Relaxed structures: Fm-3m NdSb(100) on P-4m2 AlInAs2(100) [zincblende (110)]

6 cells of NdSb(100) on 5 of AlInAs2(100), with [01-3] along [02-1]; the film is strained by +2.5% and −2.6% in the plane and +0.3% along its normal. The learned potential PET-MAD placed the film on the substrate, for up to three pairs of terminations. DFT then relaxed up to 6 Å on each side of the interface, with the rest of the substrate held and the rest of the film rigid, and the same atoms of each slab alone.

The interface (30 Al, 60 As, 30 In, 24 Nd and 24 Sb atoms), relaxed in r2SCAN+rVV10:
168
Lattice="-8.2796 5.8982 0 -4.1398 -11.7964 0 0 0 50.4" pbc="T T F"
As -6.212 -7.72 7.471
As -10.351 -1.822 7.471
As -6.212 -1.822 7.471
As -2.072 -1.822 7.471
As -6.212 4.077 7.471
In -8.281 -6.338 8.125
In -4.142 -6.338 8.125
In -8.281 -0.44 8.125
In -4.142 -0.44 8.125
In -8.281 5.458 8.125
As -4.139 -10.197 9.717
Al -6.208 -8.849 9.652
As -8.278 -4.299 9.717
As -4.139 -4.299 9.717
Al -10.348 -2.951 9.652
Al -6.208 -2.951 9.652
Al -2.068 -2.951 9.652
As -8.278 1.599 9.717
As -4.139 1.6 9.717
Al -6.208 2.947 9.652
As -6.206 -7.53 11.774
In -8.275 -5.912 11.813
In -4.136 -5.912 11.813
As -10.346 -1.632 11.774
As -6.206 -1.632 11.774
As -2.066 -1.631 11.774
In -8.275 -0.014 11.813
In -4.136 -0.014 11.813
As -6.206 4.267 11.774
In -8.275 5.884 11.813
As -4.14 -10.195 13.858
Al -6.21 -8.847 13.858
As -8.28 -4.297 13.858
As -4.14 -4.297 13.858
Al -10.35 -2.949 13.858
Al -6.21 -2.949 13.858
Al -2.07 -2.949 13.858
As -8.28 1.601 13.858
As -4.14 1.601 13.858
Al -6.21 2.949 13.858
As -6.21 -7.499 15.928
In -8.28 -5.898 15.928
In -4.14 -5.898 15.928
As -10.35 -1.601 15.928
As -6.21 -1.601 15.928
As -2.07 -1.601 15.928
In -8.28 0 15.928
In -4.14 0 15.928
In 0 0 15.928
As -6.21 4.297 15.928
As -4.14 -10.195 17.998
Al -6.21 -8.847 17.998
As -8.28 -4.297 17.998
As -4.14 -4.297 17.998
Al -10.35 -2.949 17.998
Al -6.21 -2.949 17.998
Al -2.07 -2.949 17.998
As -8.28 1.601 17.998
As -4.14 1.601 17.998
Al -6.21 2.949 17.998
As -6.21 -7.499 20.068
In -8.28 -5.898 20.068
In -4.14 -5.898 20.068
As -10.35 -1.601 20.068
As -6.21 -1.601 20.068
As -2.07 -1.601 20.068
In -8.28 0 20.068
In -4.14 0 20.068
In 0 0 20.068
As -6.21 4.297 20.068
As -4.14 -10.195 22.138
Al -6.21 -8.847 22.138
As -8.28 -4.297 22.138
As -4.14 -4.297 22.138
Al -10.35 -2.949 22.138
Al -6.21 -2.949 22.138
Al -2.07 -2.949 22.138
As -8.28 1.601 22.138
As -4.14 1.601 22.138
Al -6.21 2.949 22.138
As -6.21 -7.499 24.208
In -8.28 -5.898 24.208
In -4.14 -5.898 24.208
As -10.35 -1.601 24.208
As -6.21 -1.601 24.208
As -2.07 -1.601 24.208
In -8.28 0 24.208
In -4.14 0 24.208
In 0 0 24.208
As -6.21 4.297 24.208
As -4.143 -4.255 26.247
As -8.268 -4.244 26.236
Al -10.359 -2.957 26.224
As -4.131 -10.245 26.335
Al -6.215 -8.893 26.254
Al -2.044 -2.965 26.274
Al -6.203 -2.884 26.339
As -8.267 1.574 26.301
As -4.146 1.553 26.299
Al -6.203 2.923 26.279
As -6.274 -7.402 28.213
In -8.405 -5.891 28.235
As -10.299 -1.507 28.215
In -4.163 -5.916 28.252
As -2.015 -1.686 28.377
In -4.032 -0.052 28.388
As -6.199 4.207 28.388
As -6.202 -1.593 28.519
In -8.204 0.092 28.471
In -8.253 5.835 28.453
Al -10.416 -3.326 29.762
Al -6.119 -8.693 30.248
As -4.193 -4.451 30.345
Al -6.344 -3.271 30.408
Al -5.97 2.786 30.434
As -4.209 -10.18 30.508
As -8.478 -4.556 30.511
Al -2.216 -3.019 30.452
As -3.892 1.48 30.483
As -8.159 1.646 30.625
Sb -5.348 -7.59 32.791
Sb -3.06 -1.763 32.848
Nd -6.234 -0.429 33.006
Nd -2.054 1.185 33.037
Nd -8.341 -6.355 33.105
Nd -10.453 -2.834 33.148
Sb -11.415 -5.812 33.239
Nd -4.113 -4.739 33.233
Sb -7.076 -3.373 33.152
Sb -9.459 0.051 33.189
Sb -5.212 2.536 33.225
Nd -8.333 3.089 33.245
Sb -6.196 -0.629 36.212
Sb -2.125 1.271 36.244
Nd -5.25 -7.585 36.254
Sb -8.28 -6.518 36.288
Nd -11.435 -5.596 36.319
Sb -4.183 -4.634 36.346
Nd -7.242 -3.584 36.288
Sb -10.408 -2.674 36.28
Nd -3.122 -1.686 36.253
Nd -9.348 0.28 36.294
Nd -5.195 2.306 36.312
Sb -8.338 3.224 36.359
Sb -5.2 -7.556 39.452
Nd -8.301 -6.575 39.475
Sb -11.409 -5.59 39.452
Nd -4.161 -4.609 39.475
Sb -7.269 -3.624 39.452
Nd -10.37 -2.643 39.475
Sb -3.13 -1.657 39.452
Nd -6.231 -0.677 39.475
Sb -9.339 0.308 39.452
Nd -2.091 1.289 39.475
Sb -5.2 2.275 39.452
Nd -8.301 3.255 39.475
Nd -5.198 -7.548 42.627
Nd -11.407 -5.582 42.627
Nd -7.268 -3.616 42.627
Nd -3.128 -1.65 42.627
Nd -9.338 0.316 42.627
Nd -5.198 2.282 42.627
Sb -8.302 -6.567 42.8
Sb -4.162 -4.601 42.8
Sb -10.372 -2.635 42.8
Sb -6.232 -0.668 42.8
Sb -2.092 1.298 42.8
Sb -8.302 3.264 42.8

The strained slab of Fm-3m NdSb(100) alone (24 Nd and 24 Sb atoms), relaxed in r2SCAN+rVV10:
48
Lattice="-8.2796 5.8982 0 -4.1398 -11.7964 0 0 0 23.04" pbc="T T F"
Sb -4.995 -7.302 6.708
Sb -11.204 -5.336 6.708
Sb -7.065 -3.37 6.708
Sb -2.925 -1.404 6.708
Sb -9.134 0.562 6.708
Sb -4.995 2.528 6.708
Nd -6.03 -10.252 6.893
Nd -8.1 -6.319 6.893
Nd -3.96 -4.353 6.893
Nd -10.17 -2.387 6.893
Nd -6.03 -0.421 6.893
Nd -8.1 3.511 6.893
Nd -4.994 -7.306 9.947
Nd -11.204 -5.339 9.947
Nd -7.064 -3.373 9.947
Nd -2.924 -1.407 9.947
Nd -9.134 0.559 9.947
Nd -4.994 2.525 9.947
Sb -6.029 -10.255 9.995
Sb -8.099 -6.322 9.995
Sb -3.959 -4.356 9.995
Sb -10.169 -2.39 9.995
Sb -6.029 -0.424 9.995
Sb -8.099 3.508 9.995
Sb -4.996 -7.309 13.145
Sb -11.206 -5.343 13.145
Sb -7.066 -3.377 13.145
Sb -2.926 -1.411 13.145
Sb -9.136 0.556 13.145
Sb -4.996 2.522 13.145
Nd -6.027 -10.261 13.167
Nd -8.097 -6.328 13.167
Nd -3.957 -4.362 13.167
Nd -10.167 -2.396 13.167
Nd -6.027 -0.43 13.167
Nd -8.097 3.502 13.167
Nd -4.994 -7.301 16.32
Nd -11.204 -5.335 16.32
Nd -7.064 -3.369 16.32
Nd -2.924 -1.403 16.32
Nd -9.134 0.563 16.32
Nd -4.994 2.529 16.32
Sb -6.028 -10.252 16.493
Sb -8.098 -6.32 16.493
Sb -3.959 -4.354 16.493
Sb -10.168 -2.388 16.493
Sb -6.028 -0.421 16.493
Sb -8.098 3.511 16.493

The interface (30 Al, 60 As, 30 In, 24 Nd and 24 Sb atoms), relaxed in r2SCAN+rVV10:
168
Lattice="-8.2796 5.8982 0 -4.1398 -11.7964 0 0 0 50.4" pbc="T T F"
As -4.144 -10.325 7.355
As -8.284 -4.427 7.355
As -4.144 -4.427 7.355
As -8.284 1.471 7.355
As -4.144 1.471 7.355
Al -6.213 -9.241 8.098
Al -10.353 -3.343 8.098
Al -6.213 -3.343 8.098
Al -2.074 -3.343 8.098
Al -6.213 2.555 8.098
In -4.138 -11.762 9.586
In -8.278 -5.864 9.586
In -4.138 -5.864 9.586
In -8.278 0.035 9.586
In -4.138 0.035 9.586
As -6.209 -7.475 9.765
As -10.349 -1.577 9.765
As -6.209 -1.577 9.765
As -2.07 -1.577 9.765
As -6.209 4.321 9.765
As -4.14 -10.22 11.752
Al -6.21 -8.864 11.807
As -8.28 -4.322 11.752
As -4.14 -4.322 11.752
Al -10.35 -2.966 11.807
Al -6.21 -2.966 11.807
Al -2.07 -2.966 11.807
As -8.28 1.577 11.752
As -4.14 1.577 11.752
Al -6.21 2.933 11.807
As -6.21 -7.499 13.85
In -8.28 -5.898 13.85
In -4.14 -5.898 13.85
As -10.35 -1.601 13.85
As -6.21 -1.601 13.85
As -2.07 -1.601 13.85
In -8.28 0 13.85
In -4.14 0 13.85
In 0 0 13.85
As -6.21 4.297 13.85
As -4.14 -10.195 15.92
Al -6.21 -8.847 15.92
As -8.28 -4.297 15.92
As -4.14 -4.297 15.92
Al -10.35 -2.949 15.92
Al -6.21 -2.949 15.92
Al -2.07 -2.949 15.92
As -8.28 1.601 15.92
As -4.14 1.601 15.92
Al -6.21 2.949 15.92
As -6.21 -7.499 17.99
In -8.28 -5.898 17.99
In -4.14 -5.898 17.99
As -10.35 -1.601 17.99
As -6.21 -1.601 17.99
As -2.07 -1.601 17.99
In -8.28 0 17.99
In -4.14 0 17.99
In 0 0 17.99
As -6.21 4.297 17.99
As -4.14 -10.195 20.06
Al -6.21 -8.847 20.06
As -8.28 -4.297 20.06
As -4.14 -4.297 20.06
Al -10.35 -2.949 20.06
Al -6.21 -2.949 20.06
Al -2.07 -2.949 20.06
As -8.28 1.601 20.06
As -4.14 1.601 20.06
Al -6.21 2.949 20.06
As -6.21 -7.499 22.13
In -8.28 -5.898 22.13
In -4.14 -5.898 22.13
As -10.35 -1.601 22.13
As -6.21 -1.601 22.13
As -2.07 -1.601 22.13
In -8.28 0 22.13
In -4.14 0 22.13
In 0 0 22.13
As -6.21 4.297 22.13
As -4.14 -10.195 24.2
Al -6.21 -8.847 24.2
As -8.28 -4.297 24.2
As -4.14 -4.297 24.2
Al -10.35 -2.949 24.2
Al -6.21 -2.949 24.2
Al -2.07 -2.949 24.2
As -8.28 1.601 24.2
As -4.14 1.601 24.2
Al -6.21 2.949 24.2
As -6.191 -7.422 26.205
As -10.352 -1.531 26.207
In -8.28 -5.869 26.261
As -6.193 -1.628 26.281
As -2.083 -1.631 26.277
In -8.237 -0.001 26.284
In -4.15 -0.007 26.288
As -6.194 4.292 26.271
In -8.289 5.86 26.259
In -4.131 -5.796 26.368
As -4.177 -10.073 28.208
Al -6.297 -8.819 28.2
Al -10.356 -2.897 28.227
As -8.23 -4.184 28.325
Al -1.97 -2.945 28.376
As -8.245 1.538 28.4
As -4.161 1.599 28.36
Al -6.236 2.962 28.364
Al -6.13 -2.814 28.456
As -4.114 -4.258 28.557
In -8.338 -6.209 29.89
In -4.1 -11.572 30.285
As -10.361 -1.762 30.332
As -6.337 -7.772 30.387
In -4.248 -6.194 30.409
In -3.902 -0.068 30.394
As -6.366 4.304 30.422
As -1.86 -1.69 30.451
In -8.388 -0.065 30.488
As -6.076 -1.526 30.583
Sb -11.542 -4.625 32.989
Nd -4.237 -3.368 33.031
Sb -9.308 1.227 33.035
Nd -8.298 4.163 33.057
Nd -6.292 -9.317 33.188
Sb -5.125 -6.312 33.261
Sb -7.43 -2.815 33.31
Nd -10.391 -1.706 33.264
Sb -3.138 -0.43 33.321
Nd -6.256 0.189 33.306
Sb -5.213 3.106 33.313
Nd -8.406 -5.703 33.352
Sb -4.159 -3.55 36.308
Sb -8.361 4.249 36.33
Sb -6.246 -9.44 36.392
Nd -5.187 -6.506 36.407
Sb -8.366 -5.581 36.419
Nd -11.501 -4.596 36.359
Nd -7.304 -2.628 36.411
Sb -10.425 -1.652 36.426
Nd -3.15 -0.618 36.419
Sb -6.287 0.313 36.432
Nd -9.369 1.301 36.357
Nd -5.259 3.277 36.419
Nd -6.267 -9.495 39.578
Sb -5.236 -6.543 39.556
Nd -8.337 -5.563 39.578
Sb -11.446 -4.577 39.556
Nd -4.197 -3.597 39.578
Sb -7.306 -2.611 39.556
Nd -10.407 -1.631 39.578
Sb -3.166 -0.645 39.556
Nd -6.267 0.336 39.578
Sb -9.376 1.321 39.556
Sb -5.236 3.287 39.556
Nd -8.337 4.268 39.578
Nd -5.234 -6.536 42.731
Nd -11.444 -4.57 42.731
Nd -7.304 -2.604 42.731
Nd -3.164 -0.638 42.731
Nd -9.374 1.329 42.731
Nd -5.234 3.295 42.731
Sb -6.269 -9.486 42.904
Sb -8.338 -5.554 42.904
Sb -4.199 -3.588 42.904
Sb -10.408 -1.622 42.904
Sb -6.269 0.344 42.904
Sb -8.338 4.276 42.904
